Relaxed surfaces of InMnO3 (P63cm)

Miller indices refer to the conventional cell with roughly a = 5.9 Å, c = 11.5 Å. A slab's termination, or an adsorbate's site, needn't be the most stable one. Unless it was free, the lattice is the bulk crystal's, which may come from another functional.

A (11-20) slab (24 In, 24 Mn and 72 O atoms, net moment 32 μB), relaxed in r2SCAN:
120
Lattice="10.1837 0 0 0 11.5175 0 0 0 25.3655" pbc="T T F"
O 10.172 1.77 7.235
O 3.306 9.643 7.335
O 6.885 9.651 7.341
O 3.467 1.874 7.401
O 6.704 1.87 7.397
O 10.176 9.542 7.457
Mn 10.164 11.412 7.552
Mn 3.393 11.51 7.564
Mn 6.796 11.513 7.57
O 1.685 0.083 8.245
O 8.481 0.097 8.312
In 1.648 2.635 8.268
In 8.52 2.614 8.289
In 5.084 3.055 8.284
O 1.703 6.179 8.282
O 8.483 6.164 8.309
In 1.73 8.471 8.3
In 8.457 8.488 8.318
In 5.091 8.96 8.328
O 5.097 11.32 8.295
O 5.079 5.246 8.37
O 10.178 3.903 8.979
Mn 3.366 5.745 9.11
Mn 6.797 5.748 9.067
Mn 0.005 5.849 9.105
O 7.058 3.861 9.245
O 3.619 7.636 9.169
O 6.569 7.645 9.155
O 3.106 3.866 9.259
O 0 7.709 9.44
O 5.083 1.933 10.153
O 1.859 9.604 10.205
O 8.338 9.6 10.246
O 1.546 1.853 10.298
O 8.621 1.866 10.344
Mn 1.71 11.478 10.296
Mn 5.073 0.024 10.384
O 5.088 9.659 10.425
Mn 8.49 11.48 10.39
O 3.366 0.166 11.198
O 6.784 0.157 11.16
In 3.358 2.791 11.185
In 6.807 2.833 11.183
In 10.175 3.18 11.177
O 10.161 5.478 11.209
O 6.817 5.949 11.235
O 3.382 5.95 11.247
In 3.408 8.441 11.225
In 6.783 8.415 11.226
O 0.028 11.198 11.202
In 0.005 8.862 11.262
O 5.082 3.897 12.006
Mn 1.689 5.761 12.135
Mn 5.097 5.778 12.106
O 1.803 3.872 12.238
Mn 8.488 5.762 12.208
O 1.582 7.658 12.165
O 8.611 7.65 12.2
O 8.367 3.88 12.272
O 5.092 7.659 12.345
O 10.177 1.901 13.021
O 3.283 9.63 13.127
O 6.903 9.639 13.093
Mn 3.397 0.002 13.231
Mn 6.781 0.003 13.157
O 3.504 1.9 13.201
O 6.658 1.891 13.165
Mn 10.172 0.02 13.26
O 0.004 9.656 13.359
O 1.703 0.191 14.118
O 8.453 0.19 14.131
In 1.678 2.683 14.141
In 8.486 2.656 14.14
In 5.081 3.103 14.104
O 5.058 5.439 14.164
O 1.72 5.925 14.167
O 8.486 5.916 14.205
In 1.728 8.549 14.181
In 8.462 8.592 14.183
In 5.094 8.939 14.188
O 5.108 11.237 14.156
O 10.181 3.901 14.94
Mn 6.78 5.721 14.976
Mn 0.013 5.782 14.981
O 6.648 7.625 15.022
O 6.932 3.841 15.12
Mn 3.376 5.719 15.069
O 3.54 7.612 15.068
O 3.227 3.845 15.161
O 0.003 7.692 15.213
O 5.086 1.95 15.926
O 1.979 9.625 16.106
O 8.211 9.619 16.12
O 1.467 1.877 16.197
O 8.7 1.886 16.211
Mn 5.08 0.09 16.26
Mn 1.719 11.504 16.256
Mn 8.472 11.507 16.299
O 5.091 9.662 16.387
In 6.813 2.729 17.047
In 10.178 3.201 17.038
O 0.007 11.004 16.995
O 3.382 0.42 17.084
O 6.786 0.405 17.057
In 3.355 2.712 17.065
O 10.172 5.561 17.071
O 3.401 5.842 17.12
O 6.788 5.856 17.054
In 3.437 8.394 17.097
In 6.749 8.373 17.077
In 0.001 8.814 17.081
Mn 5.105 5.653 17.814
Mn 1.693 5.751 17.802
Mn 8.473 5.754 17.796
O 5.094 3.783 17.909
O 1.779 3.885 18.03
O 8.384 3.893 18.025
O 1.619 7.633 17.964
O 8.565 7.629 17.968
O 5.097 7.529 18.131

A (11-24) slab (30 In, 30 Mn and 90 O atoms, net moment 40 μB), relaxed in r2SCAN with the first 76 atoms held:
150
Lattice="10.1837 0 0 0.005 16.4579 0 0 0 27.5573" pbc="T T F"
Mn 3.386 6.659 11.354
Mn 6.797 6.66 11.352
Mn 10.182 6.651 11.362
O 3.276 12.116 11.426
O 6.906 12.116 11.426
O 5.097 5.771 11.846
In 3.393 1.746 11.941
In 6.788 1.746 11.942
In 3.393 9.974 11.942
In 6.788 9.973 11.943
O 5.087 13.995 11.851
O 1.587 0.499 11.979
O 8.594 0.499 11.978
O 1.814 3.285 12.015
O 8.368 3.285 12.016
O 5.09 0.365 12.111
In 10.183 2.014 12.215
O 5.091 3.14 12.158
O 1.696 6.069 12.16
O 8.482 6.073 12.156
In 10.182 10.242 12.217
O 1.701 14.299 12.159
O 8.487 14.303 12.155
O 10.181 8.072 12.622
Mn 3.387 13.483 12.73
Mn 6.798 13.484 12.729
Mn 10.186 13.492 12.721
O 3.501 7.938 12.754
O 6.678 7.937 12.753
O 5.091 10.161 13.34
Mn 1.704 4.561 13.409
Mn 5.088 4.552 13.418
Mn 8.476 4.56 13.411
O 1.813 10.017 13.482
O 8.367 10.016 13.483
O 0.004 3.672 13.903
O 10.177 11.896 13.908
In 1.695 7.874 14
In 8.483 7.875 13.999
O 3.506 14.857 14.035
O 6.683 14.858 14.036
In 1.7 16.104 13.999
In 8.489 16.105 13.998
O 3.275 1.185 14.073
O 6.905 1.186 14.072
O 10.181 1.04 14.215
O 3.389 3.973 14.213
O 6.787 3.969 14.217
O 3.394 12.203 14.212
O 6.792 12.199 14.216
O 10.186 14.724 14.168
In 5.089 8.143 14.273
In 5.095 16.373 14.272
O 5.088 5.973 14.679
O 1.585 5.837 14.81
O 8.591 5.838 14.811
Mn 1.705 11.385 14.786
Mn 5.093 11.393 14.778
Mn 8.478 11.383 14.787
O 10.181 8.062 15.397
Mn 3.383 2.46 15.467
Mn 6.794 2.461 15.466
Mn 10.179 2.452 15.475
O 3.274 7.917 15.54
O 6.904 7.917 15.539
O 5.094 1.572 15.96
O 5.084 9.796 15.965
In 3.39 5.775 16.056
In 6.785 5.775 16.057
O 1.59 12.758 16.093
O 8.596 12.758 16.092
In 3.396 14.006 16.055
In 6.791 14.005 16.056
O 1.817 15.544 16.129
O 8.371 15.544 16.129
O 5.093 12.624 16.225
O 0.211 16.097 7.36
O 5.101 1.166 8.06
O 8.499 1.345 8.27
O 1.704 1.694 8.253
In 0.022 14.324 8.326
O 0.004 12.203 8.545
Mn 0.053 0.953 8.573
Mn 3.405 1.214 8.628
Mn 6.773 1.168 8.68
O 5.091 14.102 9.304
O 1.802 14.093 9.48
O 8.407 14.112 9.458
O 6.713 2.776 9.849
O 3.527 2.757 9.904
In 1.691 3.906 9.947
O 3.282 5.455 9.947
O 0.007 16.159 9.909
O 10.15 2.58 9.979
In 8.506 3.982 10.004
O 0.011 5.338 10.035
O 6.898 5.494 9.955
In 1.598 12.048 9.992
In 8.588 12.06 9.99
O 3.387 16.374 10.012
O 6.775 16.361 10.057
In 5.09 4.183 10.193
In 5.091 12.329 10.302
O 5.091 10.195 10.584
Mn 5.078 15.432 10.556
O 1.645 10.048 10.716
O 8.536 10.054 10.713
Mn 1.78 15.523 10.676
Mn 8.425 15.525 10.675
O 10.184 12.252 11.374
O 1.696 1.909 16.194
O 8.484 1.9 16.21
O 5.088 15.323 16.239
O 1.706 10.05 16.271
O 8.436 10.106 16.287
In 10.178 14.357 16.315
In 10.179 5.974 16.352
Mn 3.418 9.453 16.689
Mn 10.144 9.519 16.65
O 3.599 3.817 16.797
O 6.584 3.812 16.796
O 10.182 3.852 16.751
Mn 6.753 9.274 16.98
Mn 5.074 0.368 17.535
Mn 1.817 0.577 17.606
Mn 8.372 0.575 17.627
O 1.8 5.804 17.568
O 8.38 5.8 17.574
In 1.827 3.686 17.897
In 8.353 3.684 17.9
In 8.433 11.84 18.046
In 1.708 11.862 18.046
O 3.486 10.572 18.136
O 0.004 16.038 18.108
O 10.181 10.615 18.186
O 6.887 13.298 18.242
In 5.111 12.021 18.276
O 3.301 13.238 18.316
O 6.699 10.6 18.384
O 10.159 13.317 18.366
O 3.411 16.332 18.427
O 6.762 16.366 18.445
O 1.704 1.914 18.827
O 8.509 1.921 18.84
Mn 10.16 14.817 19.407
Mn 3.371 14.839 19.519
Mn 6.823 14.848 19.498
O 5.108 14.52 19.935
O 1.621 14.834 20.012
O 8.542 14.787 20.097

A (11-24) slab (30 In, 30 Mn and 90 O atoms, net moment 38.8 μB), relaxed in r2SCAN with the first 76 atoms held:
150
Lattice="10.1837 0 0 0.005 16.4579 0 0 0 27.5573" pbc="T T F"
Mn 3.386 6.659 11.354
Mn 6.797 6.66 11.352
Mn 10.182 6.651 11.362
O 3.276 12.116 11.426
O 6.906 12.116 11.426
O 5.097 5.771 11.846
In 3.393 1.746 11.941
In 6.788 1.746 11.942
In 3.393 9.974 11.942
In 6.788 9.973 11.943
O 5.087 13.995 11.851
O 1.587 0.499 11.979
O 8.594 0.499 11.978
O 1.814 3.285 12.015
O 8.368 3.285 12.016
O 5.09 0.365 12.111
In 10.183 2.014 12.215
O 5.091 3.14 12.158
O 1.696 6.069 12.16
O 8.482 6.073 12.156
In 10.182 10.242 12.217
O 1.701 14.299 12.159
O 8.487 14.303 12.155
O 10.181 8.072 12.622
Mn 3.387 13.483 12.73
Mn 6.798 13.484 12.729
Mn 10.186 13.492 12.721
O 3.501 7.938 12.754
O 6.678 7.937 12.753
O 5.091 10.161 13.34
Mn 1.704 4.561 13.409
Mn 5.088 4.552 13.418
Mn 8.476 4.56 13.411
O 1.813 10.017 13.482
O 8.367 10.016 13.483
O 0.004 3.672 13.903
O 10.177 11.896 13.908
In 1.695 7.874 14
In 8.483 7.875 13.999
O 3.506 14.857 14.035
O 6.683 14.858 14.036
In 1.7 16.104 13.999
In 8.489 16.105 13.998
O 3.275 1.185 14.073
O 6.905 1.186 14.072
O 10.181 1.04 14.215
O 3.389 3.973 14.213
O 6.787 3.969 14.217
O 3.394 12.203 14.212
O 6.792 12.199 14.216
O 10.186 14.724 14.168
In 5.089 8.143 14.273
In 5.095 16.373 14.272
O 5.088 5.973 14.679
O 1.585 5.837 14.81
O 8.591 5.838 14.811
Mn 1.705 11.385 14.786
Mn 5.093 11.393 14.778
Mn 8.478 11.383 14.787
O 10.181 8.062 15.397
Mn 3.383 2.46 15.467
Mn 6.794 2.461 15.466
Mn 10.179 2.452 15.475
O 3.274 7.917 15.54
O 6.904 7.917 15.539
O 5.094 1.572 15.96
O 5.084 9.796 15.965
In 3.39 5.775 16.056
In 6.785 5.775 16.057
O 1.59 12.758 16.093
O 8.596 12.758 16.092
In 3.396 14.006 16.055
In 6.791 14.005 16.056
O 1.817 15.544 16.129
O 8.371 15.544 16.129
O 5.093 12.624 16.225
O 0.174 16.06 7.333
O 5.17 1.215 8.06
O 8.426 1.18 8.229
O 1.73 1.563 8.254
In 0.027 14.293 8.308
Mn 0.047 0.922 8.538
O 0.006 12.19 8.537
Mn 3.444 1.222 8.637
Mn 6.775 1.177 8.781
O 5.067 14.094 9.314
O 1.795 14.092 9.481
O 8.428 14.11 9.471
O 6.713 2.629 9.867
O 10.128 2.595 9.896
O 3.52 2.768 9.882
O 6.873 5.343 9.904
O 3.269 5.458 9.928
O 0.019 16.171 9.896
In 1.686 3.957 9.97
In 8.517 4.023 10.021
O 0.022 5.352 10.015
In 1.6 12.04 9.992
In 8.591 12.049 9.991
O 3.4 16.372 9.998
O 6.779 16.367 10.023
In 5.07 4.209 10.205
In 5.09 12.312 10.298
O 5.089 10.199 10.576
Mn 5.041 15.408 10.576
O 1.645 10.051 10.712
O 8.539 10.061 10.709
Mn 1.779 15.515 10.68
Mn 8.471 15.513 10.688
O 0.003 12.257 11.37
O 1.694 1.904 16.197
O 8.485 1.895 16.21
O 5.091 15.317 16.23
In 10.177 5.972 16.35
O 1.705 10.051 16.269
O 8.437 10.106 16.286
In 10.178 14.36 16.324
Mn 3.417 9.451 16.689
Mn 10.145 9.515 16.651
O 3.598 3.816 16.797
O 6.585 3.81 16.795
O 10.181 3.85 16.75
Mn 6.754 9.274 16.973
Mn 5.087 0.377 17.55
Mn 1.818 0.579 17.611
Mn 8.373 0.575 17.628
O 1.799 5.803 17.567
O 8.38 5.8 17.575
In 1.827 3.686 17.897
In 8.353 3.685 17.901
In 8.434 11.837 18.047
In 1.708 11.861 18.048
O 3.485 10.569 18.136
O 10.183 16.032 18.11
O 10.182 10.612 18.187
O 6.888 13.292 18.244
In 5.111 12.019 18.275
O 3.3 13.235 18.315
O 6.698 10.595 18.378
O 10.159 13.312 18.367
O 3.407 16.33 18.427
O 6.774 16.354 18.452
O 1.702 1.917 18.831
O 8.507 1.922 18.841
Mn 10.158 14.811 19.413
Mn 3.37 14.84 19.517
Mn 6.826 14.838 19.505
O 5.107 14.517 19.934
O 1.622 14.832 20.013
O 8.542 14.773 20.107

A (10-14) slab (30 In, 30 Mn and 90 O atoms, net moment 36 μB), relaxed in r2SCAN with the first 50 atoms held:
150
Lattice="5.8803 0 0 0 23.3919 0 0 0 26.4132" pbc="T T F"
In 0.002 1.228 11.461
In 5.879 12.924 11.461
Mn 4.895 7.151 11.578
O 4.773 11.031 11.559
Mn 0.985 18.847 11.578
O 1.107 22.727 11.559
O 4.834 3.16 11.666
O 2.939 7.223 11.725
O 1.047 14.856 11.666
O 2.942 18.919 11.725
O 0.007 5.536 12.182
O 5.873 17.232 12.182
O 2.021 9.649 12.342
O 3.859 21.345 12.342
O 1.893 1.887 12.386
Mn 1.97 5.668 12.416
O 3.987 13.583 12.386
Mn 3.911 17.364 12.416
In 2.938 11.637 12.63
In 2.942 23.333 12.63
In 5.879 9.972 13.131
In 0.002 21.668 13.131
O 5.038 0.308 13.279
Mn 4.895 4.186 13.256
O 4.961 7.984 13.284
O 0.843 12.004 13.279
Mn 0.985 15.882 13.256
O 0.919 19.68 13.284
O 2.939 4.275 13.393
O 2.942 15.97 13.393
In 2.938 8.494 13.967
In 2.942 20.19 13.967
Mn 1.955 2.721 14.085
O 1.833 6.601 14.065
Mn 3.926 14.417 14.085
O 4.047 18.297 14.065
O 5.879 2.793 14.231
O 3.987 10.426 14.172
O 0.001 14.489 14.231
O 1.893 22.122 14.172
O 2.948 1.106 14.689
O 2.933 12.801 14.689
O 4.961 5.219 14.848
O 0.919 16.915 14.848
Mn 4.91 1.238 14.923
O 1.047 9.153 14.892
Mn 0.97 12.934 14.923
O 4.834 20.849 14.892
In 5.878 7.207 15.136
In 0.002 18.902 15.136
O 0.028 1.795 7.115
O 5.853 13.49 7.115
O 3.829 6.812 7.353
O 2.024 10.407 7.416
O 2.051 18.507 7.353
O 3.856 22.103 7.416
Mn 4.187 2.434 7.551
Mn 1.693 14.13 7.551
In 3.1 8.742 7.764
In 2.78 20.438 7.764
O 2.798 1.192 8.072
O 3.082 12.887 8.072
Mn 1.03 1.199 8.338
O 0.865 5.209 8.264
In 5.762 7.078 8.286
O 5.115 9.083 8.32
Mn 4.85 12.895 8.338
O 5.015 16.905 8.264
In 0.119 18.774 8.286
O 0.765 20.779 8.32
In 2.843 5.662 8.91
In 3.038 17.358 8.91
O 3.973 3.751 8.994
Mn 2.006 11.345 8.963
O 1.907 15.447 8.994
Mn 3.874 23.041 8.963
O 0.051 11.628 9.075
O 5.829 23.324 9.075
O 1.82 7.625 9.15
O 4.06 19.321 9.15
O 0.974 2.311 9.776
O 3.043 9.922 9.79
O 4.906 14.007 9.776
O 2.837 21.618 9.79
Mn 4.991 10.058 9.895
Mn 0.889 21.754 9.895
O 4.715 6.26 9.953
O 1.165 17.956 9.953
In 5.859 4.384 10.06
In 0.021 16.08 10.06
O 3.861 0.736 10.673
In 2.965 2.741 10.684
O 2.019 12.432 10.673
In 2.916 14.437 10.684
O 2.062 4.707 10.781
Mn 1.939 8.616 10.765
O 3.818 16.403 10.781
Mn 3.941 20.312 10.765
O 0.011 8.692 10.91
O 5.869 20.388 10.91
In 2.96 5.559 15.658
In 2.92 17.255 15.658
O 2.011 3.604 15.763
O 3.798 7.598 15.842
O 0.01 11.506 15.773
Mn 3.984 11.455 15.751
O 3.869 15.3 15.763
O 2.082 19.294 15.842
Mn 1.896 23.15 15.751
O 5.87 23.202 15.773
O 4.695 2.183 16.521
In 5.865 4.033 16.506
O 1.186 13.879 16.521
In 0.016 15.729 16.506
Mn 0.887 10.042 16.598
Mn 4.993 21.738 16.598
O 1.043 6.054 16.717
O 2.856 10.147 16.67
O 4.837 17.75 16.717
O 3.024 21.843 16.67
O 5.834 8.431 17.315
O 0.046 20.127 17.315
O 1.86 0.761 17.362
O 4.02 12.457 17.362
O 3.945 4.666 17.494
Mn 3.806 8.709 17.535
O 1.935 16.362 17.494
Mn 2.074 20.405 17.535
In 2.839 2.734 17.633
In 3.042 14.43 17.633
In 5.757 1.264 18.149
In 0.123 12.959 18.149
Mn 1.033 7.193 18.176
O 0.782 10.947 18.225
Mn 4.847 18.889 18.176
O 5.099 22.643 18.225
O 0.847 3.149 18.274
O 5.033 14.845 18.274
O 2.806 7.223 18.459
O 3.074 18.919 18.459
In 2.781 11.337 18.757
In 3.099 23.033 18.757
Mn 4.189 5.955 18.93
Mn 1.691 17.65 18.93
O 3.853 1.568 19.141
O 3.851 9.664 19.062
O 2.027 13.264 19.141
O 2.029 21.36 19.062
O 5.853 6.675 19.425
O 0.028 18.371 19.425

A (10-14) slab (30 In, 30 Mn and 90 O atoms, net moment 48 μB), relaxed in r2SCAN with the first 50 atoms held:
150
Lattice="5.8803 0 0 0 23.3919 0 0 0 26.2964" pbc="T T F"
In 2.938 5.542 11.346
In 2.942 17.238 11.346
O 2.021 3.554 11.5
O 3.783 7.574 11.495
Mn 3.926 11.452 11.471
O 3.859 15.249 11.5
O 2.098 19.27 11.495
Mn 1.955 23.148 11.471
O 0.001 11.54 11.608
O 5.879 23.236 11.608
In 5.879 4.064 12.182
In 0.002 15.76 12.182
O 4.773 2.171 12.281
Mn 0.985 9.986 12.3
O 1.107 13.867 12.281
Mn 4.895 21.682 12.3
O 1.047 5.995 12.388
O 2.942 10.058 12.446
O 4.834 17.691 12.388
O 2.939 21.754 12.446
O 5.873 8.371 12.904
O 0.007 20.067 12.904
O 2.021 0.789 13.063
O 3.987 4.722 13.108
Mn 3.911 8.504 13.138
O 3.859 12.485 13.063
O 1.893 16.418 13.108
Mn 1.97 20.2 13.138
In 2.938 2.776 13.351
In 2.942 14.472 13.351
In 5.879 1.111 13.852
In 0.002 12.807 13.852
O 0.843 3.144 14.001
Mn 0.985 7.022 13.977
O 0.919 10.819 14.006
O 5.038 14.84 14.001
Mn 4.895 18.717 13.977
O 4.961 22.515 14.006
O 2.942 7.11 14.114
O 2.939 18.806 14.114
In 2.942 11.329 14.689
In 2.938 23.025 14.689
Mn 3.926 5.556 14.806
O 4.047 9.436 14.787
Mn 1.955 17.252 14.806
O 1.833 21.132 14.787
O 3.987 1.565 14.894
O 1.893 13.261 14.894
O 0.001 5.628 14.952
O 5.879 17.324 14.952
O 3.05 6.187 7.12
O 2.831 17.883 7.12
O 4.94 11.104 7.285
O 0.941 22.8 7.285
O 4.913 2.947 7.355
Mn 4.825 6.731 7.438
O 0.967 14.643 7.355
Mn 1.055 18.427 7.438
In 0.177 1.332 7.628
In 5.703 13.028 7.628
O 0.209 5.342 7.866
O 5.671 17.038 7.866
O 2.059 9.56 8.052
O 3.821 21.256 8.052
O 2.15 1.737 8.167
Mn 1.948 5.526 8.232
O 3.73 13.433 8.167
Mn 3.932 17.222 8.232
In 3.044 11.431 8.281
In 2.836 23.127 8.281
Mn 4.964 3.964 8.839
In 0.093 9.964 8.797
Mn 0.916 15.66 8.839
In 5.787 21.66 8.797
O 4.945 8.017 8.914
O 0.935 19.712 8.914
O 4.832 0.244 9.029
O 2.953 4.246 8.983
O 1.048 11.94 9.029
O 2.928 15.942 8.983
O 1.873 6.597 9.694
In 2.956 8.571 9.712
O 4.007 18.293 9.694
In 2.924 20.267 9.712
O 0.087 2.619 9.825
Mn 2.109 2.64 9.794
Mn 3.772 14.336 9.794
O 5.793 14.315 9.825
O 4.064 10.429 9.909
O 1.817 22.125 9.909
O 4.964 5.151 10.495
O 0.916 16.846 10.495
O 2.932 1.124 10.563
O 1.039 9.098 10.623
O 2.949 12.82 10.563
O 4.842 20.794 10.623
Mn 4.828 1.205 10.66
Mn 1.052 12.901 10.66
In 5.851 7.186 10.826
In 0.03 18.882 10.826
O 2.917 3.954 15.401
O 2.963 15.65 15.401
Mn 0.969 4.096 15.633
O 0.936 8.066 15.573
Mn 4.912 15.792 15.633
O 4.944 19.762 15.573
O 1.018 0.28 15.693
O 4.862 11.976 15.693
In 5.857 10.017 15.811
In 0.024 21.712 15.811
O 3.986 6.459 16.437
In 2.955 8.357 16.415
O 1.895 18.155 16.437
In 2.925 20.053 16.415
Mn 3.803 2.607 16.507
Mn 2.078 14.303 16.507
O 5.779 2.74 16.572
O 2.048 10.414 16.556
O 0.101 14.436 16.572
O 3.832 22.11 16.556
O 1.139 5.01 17.288
O 4.741 16.706 17.288
Mn 0.936 1.35 17.428
In 0.079 6.97 17.368
O 4.879 8.91 17.437
Mn 4.944 13.045 17.428
In 5.801 18.666 17.368
O 1.001 20.606 17.437
O 2.921 1.127 17.492
O 2.959 12.823 17.492
O 3.692 3.645 18.034
Mn 2.001 11.445 18.042
O 2.189 15.341 18.034
Mn 3.879 23.141 18.042
In 3.033 5.642 18.149
O 2.003 7.485 18.144
In 2.847 17.338 18.149
O 3.877 19.181 18.144
O 0.184 11.485 18.16
O 5.697 23.181 18.16
In 5.69 3.938 18.638
In 0.191 15.634 18.638
Mn 4.762 10.232 18.899
Mn 1.119 21.928 18.899
O 0.825 2.243 18.996
O 4.983 5.883 19.008
O 5.055 13.939 18.996
O 0.897 17.579 19.008
O 3.006 10.801 19.252
O 2.874 22.497 19.252

A (10-10) slab (12 In, 12 Mn and 36 O atoms, net moment 16 μB), relaxed in r2SCAN:
60
Lattice="5.8803 0 0 0 11.5175 0 0 0 23.0575" pbc="T T F"
O 5.685 0.342 7.245
O 0.195 6.101 7.245
O 4.263 3.891 7.25
O 1.617 9.65 7.25
O 1.917 1.853 7.393
In 5.835 2.576 7.444
O 3.963 7.612 7.393
In 0.046 8.335 7.444
Mn 1.601 0.002 7.545
Mn 4.279 5.76 7.545
In 2.929 3.098 8.864
O 2.967 5.484 8.913
In 2.951 8.856 8.864
O 2.913 11.243 8.913
O 0.86 3.871 8.991
Mn 0.991 5.755 9.022
O 5.021 9.63 8.991
Mn 4.889 11.513 9.022
O 4.717 1.86 9.15
O 1.163 7.619 9.15
O 1.987 1.893 10.562
O 3.894 7.652 10.562
Mn 1.96 0 10.678
O 5.867 0.083 10.703
In 5.872 2.803 10.739
O 3.954 3.881 10.745
O 0.013 5.842 10.703
Mn 3.92 5.758 10.678
In 0.008 8.562 10.739
O 1.926 9.639 10.745
In 2.932 2.803 12.318
O 1.014 3.881 12.312
In 2.948 8.562 12.318
O 4.867 9.639 12.312
Mn 4.9 0 12.38
O 2.927 0.083 12.355
Mn 0.98 5.758 12.38
O 2.953 5.842 12.355
O 4.927 1.893 12.495
O 0.954 7.652 12.495
O 1.777 1.86 13.907
O 4.103 7.619 13.907
Mn 3.931 5.755 14.036
Mn 1.949 11.513 14.036
O 3.8 3.871 14.067
O 0.027 5.484 14.144
O 2.081 9.63 14.067
O 5.853 11.243 14.144
In 5.869 3.098 14.193
In 0.011 8.856 14.193
Mn 4.541 0.002 15.512
Mn 1.339 5.76 15.512
In 2.895 2.576 15.614
In 2.986 8.335 15.614
O 4.857 1.853 15.665
O 1.023 7.612 15.665
O 2.745 0.342 15.812
O 1.323 3.891 15.807
O 3.136 6.101 15.812
O 4.557 9.65 15.807

A (10-15) slab (30 In, 30 Mn and 90 O atoms, net moment 34 μB), relaxed in r2SCAN with the first 58 atoms held:
150
Lattice="5.8803 0 0 2.9401 27.9347 0 0 0 25.6762" pbc="T T F"
In 2.942 8.297 10.783
O 5.888 13.91 10.839
In 5.879 21.333 10.783
O 2.942 0.896 10.882
O 0.919 4.6 11.107
In 5.882 6.594 11.133
Mn 1.97 14.021 11.084
O 6.927 23.239 11.161
O 2.021 17.993 11.367
Mn 6.866 27.222 11.432
O 5.038 8.605 11.463
O 2.942 27.28 11.584
O 4.047 3.153 11.761
In 2.942 5.047 11.833
Mn 4.895 12.469 11.787
In 2.938 19.946 11.832
O 3.987 21.906 11.764
O 2.939 12.545 11.931
O 5.873 25.559 11.888
Mn 3.911 25.67 12.133
O 1.893 6.953 12.21
O 4.961 16.249 12.156
In 5.879 18.243 12.182
O 0.919 1.707 12.417
Mn 1.955 10.936 12.481
O 6.723 20.254 12.512
O 5.879 10.994 12.633
O 4.834 5.62 12.813
O 1.833 14.802 12.81
Mn 6.866 24.118 12.836
In 5.882 3.66 12.881
O 2.948 9.273 12.938
In 2.938 16.696 12.882
O 2.942 24.194 12.981
In 2.942 1.957 13.231
Mn 4.91 9.384 13.183
O 6.799 27.898 13.206
O 3.987 18.602 13.26
O 4.961 13.356 13.466
Mn 3.926 22.584 13.53
O 2.098 3.968 13.561
O 5.882 22.643 13.683
In 5.882 0.41 13.931
Mn 1.955 7.832 13.886
In 5.878 15.309 13.931
O 6.927 17.269 13.863
O 4.047 26.451 13.859
O 5.879 7.908 14.03
O 2.933 20.921 13.987
Mn 6.851 21.032 14.232
O 4.834 2.316 14.309
O 2.021 11.612 14.255
In 2.938 13.606 14.281
O 6.799 25.004 14.515
Mn 4.895 6.298 14.58
O 3.783 15.617 14.611
O 2.939 6.357 14.732
O 1.893 0.983 14.912
O 3.151 20.651 7.218
O 7.939 27.246 7.18
O 0.846 2.918 7.629
Mn 4.855 21.278 7.676
In 5.749 1.155 7.779
O 5.024 25.584 7.906
O 6.086 19.813 8.001
O 6.798 11.008 8.238
In 6.009 27.418 8.152
Mn 7.9 19.917 8.304
O 3.749 1.492 8.37
O 5.053 14.666 8.572
O 2.792 18.31 8.57
O 7.827 24.016 8.604
In 3.025 25.869 8.572
O 5.74 5.164 8.654
In 6.029 12.875 8.803
Mn 4.01 5.095 8.862
Mn 4.779 18.515 8.897
O 3.827 9.314 9.044
O 4.062 27.884 9.071
Mn 0.84 3.719 9.238
In 2.841 11.169 9.223
O 4.939 22.486 9.177
O 2.763 3.844 9.347
O 2.149 13.184 9.437
In 5.854 9.591 9.602
O 5.914 17.061 9.614
In 5.956 24.526 9.559
O 1.084 7.777 9.727
Mn 1.9 16.964 9.743
O 7.048 26.483 9.738
O 5.822 2.2 9.947
O 7.859 20.834 9.894
Mn 3.864 2.331 10.015
O 4.792 11.637 10.106
In 2.957 22.975 10.135
Mn 4.971 15.449 10.195
O 3.871 6.246 10.265
O 3.053 15.637 10.372
O 3.897 24.885 10.41
O 4.78 19.471 10.697
Mn 1.013 0.764 10.77
O 1.797 10.235 10.806
O 4.729 10.243 14.88
In 5.899 12.059 14.917
O 5.904 19.45 14.933
Mn 4.006 19.536 14.898
In 5.876 26.842 14.934
O 5.932 4.689 15.095
O 3.919 23.254 15.265
Mn 2.025 4.827 15.399
O 6.917 13.962 15.352
In 2.975 25.254 15.495
O 1.893 8.677 15.618
Mn 6.779 17.981 15.648
O 2.803 18.138 15.67
O 7.908 27.317 15.682
Mn 4.868 3.343 15.947
O 7.025 21.807 15.896
In 2.891 10.58 16.021
O 3.973 12.601 16.098
O 5.751 16.433 16.147
O 2.969 3.215 16.226
O 5.041 6.977 16.322
In 5.743 8.972 16.271
In 5.903 23.848 16.291
Mn 3.728 16.577 16.39
O 4.862 25.732 16.4
Mn 1.928 1.81 16.548
O 4.028 20.343 16.589
O 6.734 10.948 16.758
In 3.066 7.347 16.899
O 6.051 2.046 16.989
O 2.014 5.631 17.04
Mn 6.884 15.144 16.989
In 3.004 22.375 17.102
O 7.849 24.224 17.059
Mn 4.847 0.534 17.232
O 2.921 14.945 17.287
O 6.653 18.748 17.323
O 3.902 9.255 17.383
O 2.994 0.925 17.518
In 5.991 20.808 17.455
Mn 3.892 13.516 17.652
O 4.997 22.611 17.808
In 2.779 19.142 17.88
O 5.661 13.893 18.011
O 3.722 17.363 18.006
Mn 6.801 12.342 18.143
O 7.899 20.975 18.456
O 2.765 12.591 18.552
